Relaxed surfaces of Ga3AsTe3 (Cm)

Miller indices refer to the conventional cell with roughly a = 13.7 Å, b = 4.1 Å, c = 7.2 Å, beta = 99.1°. A slab's termination, or an adsorbate's site, needn't be the most stable one. Unless it was free, the lattice is the bulk crystal's, which may come from another functional.

A (001) slab (2 As, 6 Ga and 6 Te atoms), relaxed in r2SCAN+rVV10 with the first 6 atoms held:
14
Lattice="4.0953 0 0 -2.0476 6.8329 0 0 0 26.8294" pbc="T T F"
Te 0 3.707 11.018
Ga 0 6.33 11.139
Te 0 0.316 12.619
Te 2.048 3.232 14.211
Ga 2.048 5.691 14.901
As 0 6.45 16.108
Te 2.048 4.318 7.025
Ga 2.048 6.548 8.185
As 2.048 0.761 8.985
Ga 2.048 3.255 9.376
Ga 2.048 2.053 16.529
Te 0 2.6 18.103
Ga 0 5.272 18.286
Te 2.048 5.851 19.735

A (001) slab (4 As, 12 Ga and 12 Te atoms), relaxed in r2SCAN+rVV10 with the first 10 atoms held:
28
Lattice="7.1331 0 0 2.3512 7.8458 0 0 0 28.4215" pbc="T T F"
As 1.313 1.744 12.098
As 2.489 5.667 12.098
Ga 3.67 1.038 12.461
Ga 4.846 4.961 12.461
Te 4.727 2.859 14.09
Te 5.902 6.782 14.09
Ga 7.239 2.106 14.211
Ga 8.415 6.029 14.211
Te 1.478 3.832 15.69
Te 2.654 7.755 15.69
Te 3.56 7.507 8.418
Te 2.488 3.961 8.527
Ga 2.816 1.541 8.932
Te 5.893 4.299 10.221
Te 4.729 0.207 10.263
Ga 2.586 7.811 10.796
Ga 1.218 3.924 10.852
Te 3.653 1.106 17.708
Te 4.694 4.974 17.773
Ga 6.243 0.467 18.022
Ga 7.236 4.066 18.013
As 8.344 6.05 19.031
Ga 5.988 6.771 19.216
As 7.091 2.175 19.509
Ga 2.261 1.701 19.993
Ga 3.263 5.259 20.164
Te 4.642 7.193 21.403
Te 3.367 3.252 21.708

A (010) slab (6 As, 18 Ga and 18 Te atoms), relaxed in r2SCAN+rVV10:
42
Lattice="7.1719 0 0 2.1723 13.492 0 0 0 24.4981" pbc="T T F"
Te 7.456 2.247 6.269
Te 4.568 9.284 6.896
As 1.98 5.885 6.986
Te 6.881 12.671 7.022
Ga 2.013 3.557 7.57
Ga 4.071 6.902 7.556
Ga 6.944 0.217 7.701
Ga 3.219 9.988 9.016
Te 5.777 5.637 9.117
Ga 8.241 6.769 9.126
Te 7.936 9.305 9.087
Te 3.705 2.52 9.228
Ga 5.626 13.368 9.163
As 3.332 12.489 9.274
Te 6.944 2.45 10.984
As 2.166 5.786 11.161
Ga 4.462 6.671 11.211
Te 4.73 9.29 11.154
Ga 2.171 3.303 11.288
Te 6.897 12.356 11.277
Ga 2.216 13.404 11.301
Te 5.81 5.61 13.221
Ga 1.13 6.658 13.197
Ga 3.257 10.049 13.21
Te 3.644 2.544 13.344
As 3.252 12.532 13.337
Ga 5.549 13.417 13.287
Te 8.03 9.196 13.514
As 2.246 5.743 15.224
Ga 4.539 6.622 15.335
Te 4.791 9.266 15.27
Ga 7.155 0.023 15.372
Te 6.85 2.559 15.411
Te 6.863 12.383 15.381
Ga 2.133 3.242 15.482
Ga 8.03 6.963 16.797
Ga 2.985 0.156 16.942
Ga 3.099 10.303 16.928
Te 5.795 5.925 17.476
As 3.066 12.631 17.512
Te 3.482 2.538 17.602
Te 8.542 8.993 18.229

A (20-1) slab (3 As, 9 Ga and 9 Te atoms), relaxed in r2SCAN+rVV10 with the first 10 atoms held:
21
Lattice="4.0953 0 0 2.0476 9.0854 0 0 0 29.3485" pbc="T T F"
As 4.095 7.673 11.404
Ga 4.095 0.003 11.568
Te 2.048 4.272 12.455
Ga 4.095 5.848 13.095
Te 4.095 0.868 14.135
Ga 2.048 2.535 14.423
Te 4.095 6.886 15.41
As 2.048 3.391 16.729
Ga 4.095 4.807 16.893
Te 2.048 9.076 17.78
Te 4.095 8.459 7.057
Ga 4.095 0.552 8.12
Te 2.048 5.171 8.542
Ga 4.095 6.576 9.209
Te 4.095 2.103 10.048
Ga 2.048 1.577 18.442
Te 4.095 5.615 19.441
Ga 2.048 7.286 19.74
Te 2.048 2.559 20.804
Ga 2.048 0.148 21.657
As 2.048 7.93 22.082

A (10-1) slab (4 As, 12 Ga and 12 Te atoms), relaxed in r2SCAN+rVV10 with the first 11 atoms held:
28
Lattice="4.0953 0 0 0 14.3885 0 0 0 28.6683" pbc="T T F"
Ga 2.048 8.443 11.451
Ga 2.048 1.298 11.678
Ga 0 4.868 11.67
Te 0 12.081 13.855
As 2.048 1.24 14.137
Te 0 4.975 14.204
Te 2.048 8.297 14.155
Ga 0 2.494 14.813
Ga 0 9.738 15.04
Ga 2.048 13.308 15.032
Te 2.048 6.133 17.218
Te 0 9.569 7.081
Te 2.048 5.972 7.185
Ga 0 6.988 8.346
Ga 2.048 10.279 8.499
Te 2.048 3.671 10.497
Te 0 0.029 10.729
As 0 7.211 10.795
Te 2.048 10.978 10.873
Te 0 2.363 17.529
As 0 9.597 17.524
Te 2.048 13.403 17.627
Ga 2.048 10.911 17.715
Ga 2.048 3.766 18.453
Ga 0 7.274 18.467
As 2.048 3.631 20.882
Ga 0 4.995 20.957
Te 0 7.56 20.992

A (310) slab (4 As, 12 Ga and 12 Te atoms), relaxed in r2SCAN+rVV10 with the first 11 atoms held:
28
Lattice="7.1719 0 0 1.0862 9.1238 0 0 0 27.317" pbc="T T F"
Ga 2.121 2.455 11.172
Te 6.879 1.878 11.698
Ga 4.44 7.722 11.914
As 2.154 7.051 12.526
Te 3.651 3.285 13.186
Ga 7.17 0.001 13.406
Te 5.771 8.329 14.131
Ga 2.121 5.212 14.2
Te 6.879 4.635 14.726
Ga 3.354 1.356 14.942
As 1.068 0.684 15.554
Te 4.646 6.639 7.146
Ga 3.229 8.246 8.548
Te 7.918 8.076 8.569
Ga 4.098 5.197 9.183
As 1.99 4.132 9.374
Te 3.681 0.539 10.125
Ga 1.102 6.222 10.384
Te 5.78 5.503 11.181
Te 3.655 5.997 16.234
Ga 7.159 2.757 16.505
Ga 1.971 7.812 16.938
Te 4.64 1.949 17.162
Ga 3.243 4.065 18.063
Te 7.301 7.677 18.609
As 1.054 3.18 18.67
Ga 6.888 5.148 18.899
Te 4.598 5.006 20.056

A (001) slab (1 As, 3 Ga and 3 Te atoms), relaxed in RPBE with the first 4 atoms held:
7
Lattice="4.2216 0 0 -2.1108 7.0602 0 0 0 19.8683" pbc="T T F"
As 2.111 0.809 9.046
Ga 2.111 3.35 9.425
Te 0 3.867 11.082
Ga 0 6.559 11.218
Te 2.111 4.517 7.054
Ga 2.111 6.838 8.167
Te 0 0.101 12.68

A (001) slab (1 As, 3 Ga and 3 Te atoms), relaxed in RPBE with the first 4 atoms held:
7
Lattice="4.2216 0 0 -2.1108 7.0602 0 0 0 19.8683" pbc="T T F"
Te 2.111 4.517 5.804
Ga 2.111 6.838 6.917
As 2.111 0.809 7.796
Ga 2.111 3.35 8.175
Te 0 3.867 9.788
Ga 0 6.603 10.087
Te 0 0.092 11.551

A (001) slab (1 As, 3 Ga and 3 Te atoms), relaxed in RPBE with the first 3 atoms held:
7
Lattice="4.2216 0 0 -2.1108 7.0602 0 0 0 19.8683" pbc="T T F"
Te 0 0.101 5.938
Ga 0 6.559 7.401
Te 0 3.867 7.536
Ga 2.111 3.35 9.168
As 2.111 0.804 9.641
Ga 2.111 6.828 10.49
Te 2.111 4.491 11.558

A (001) slab with H added as an adsorbate (2 As, 6 Ga, 1 H and 6 Te atoms), relaxed in RPBE with the first 6 atoms held:
15
Lattice="2.1108 7.0602 0 -8.4433 0 0 0 0 19.8683" pbc="T T F"
Te -4.222 0.101 5.938
Te 0 0.101 5.938
Ga -4.222 6.559 7.401
Ga 0 6.559 7.401
Te -4.222 3.867 7.536
Te 0 3.867 7.536
Ga -2.114 3.26 9.138
Ga -6.329 3.3 9.172
As -6.406 0.769 9.61
As -2.038 0.752 9.629
Ga -2.121 6.946 10.399
Ga 0.014 0.053 11.041
Te -6.329 4.502 11.525
Te -2.105 4.566 11.49
H 0.007 0.839 12.406

A (001) slab (2 As, 6 Ga and 6 Te atoms), relaxed in RPBE with the first 6 atoms held:
14
Lattice="2.1108 7.0602 0 -8.4433 0 0 0 0 19.8683" pbc="T T F"
Te -4.222 0.101 5.938
Te 0 0.101 5.938
Ga -4.222 6.559 7.401
Ga 0 6.559 7.401
Te -4.222 3.867 7.536
Te 0 3.867 7.536
Ga -6.332 3.345 9.166
Ga -2.111 3.35 9.17
As -6.333 0.807 9.646
As -2.11 0.81 9.646
Ga -6.331 6.833 10.493
Ga -2.108 6.83 10.495
Te -6.318 4.493 11.555
Te -2.097 4.494 11.557
